Relaxed point defects in CaMoO4 (I41/a)

Each is one defect in a periodic cell, named by the atoms that it adds and removes. Nearby atoms may have rearranged, and its site needn't be the most stable one. Unless it was free, the lattice is the bulk crystal's, which may come from another functional.

One O vacancy (Ca10Mo10O39), relaxed in HSE06:
59
Lattice="-7.861 -2.6203 5.7254 -15.7221 -5.2407 0 10.4814 -5.2407 -11.4508" pbc="T T T"
O 7.095 -5.3 -9.063
O -1.817 -7.83 -9.044
O -5.994 -10.523 -8.084
O -4.468 -7.815 -8.124
O 0.86 -7.805 -8.12
O 4.452 -5.277 -8.112
Mo -10.509 -11.794 -7.172
Mo 0.034 -6.555 -7.17
Ca -7.833 -9.194 -7.136
Ca -2.624 -9.172 -7.129
O -6.536 -7.266 -6.273
O -11.79 -12.574 -6.243
O -9.214 -11.064 -6.223
O -1.216 -7.339 -6.209
O 1.258 -5.784 -6.171
O -11.715 -9.968 -5.244
O -6.467 -9.999 -5.222
O -3.88 -8.477 -5.15
O -9.194 -8.434 -5.24
O -1.276 -4.7 -5.23
Ca -13.094 -11.803 -4.284
Mo -10.458 -9.196 -4.28
Mo -5.276 -9.1 -4.268
Ca -7.836 -6.567 -4.269
Ca -2.617 -6.57 -4.298
Mo 0.005 -3.933 -4.295
O -11.236 -7.924 -3.335
O -6.043 -7.852 -3.264
O -4.457 -5.187 -3.326
O 0.783 -5.186 -3.334
O -8.635 -7.914 -2.374
O -13.853 -7.838 -2.418
O -7.096 -5.172 -2.378
O -1.832 -5.206 -2.385
Mo -13.112 -9.147 -1.479
Ca -10.483 -6.565 -1.422
Ca -5.245 -6.553 -1.433
Mo -7.856 -3.928 -1.394
Mo -2.605 -3.945 -1.432
Ca -0.019 -1.359 -1.375
O -11.853 -8.432 -0.475
O -9.125 -4.723 -0.463
O -3.87 -4.724 -0.478
O -1.342 -3.186 -0.462
O -6.572 -3.185 -0.439
O -14.371 -7.317 0.499
O -11.846 -5.795 0.455
O -6.59 -5.794 0.465
O -3.852 -2.1 0.453
O -1.325 -0.565 0.502
Mo -13.095 -6.55 1.441
Ca -5.176 -3.964 1.377
Ca -10.446 -3.927 1.434
Mo -2.613 -1.324 1.436
O -17.598 -7.833 2.41
O -13.849 -5.269 2.389
O -8.597 -5.275 2.395
O -20.291 -7.824 3.276
O -11.221 -5.295 3.337
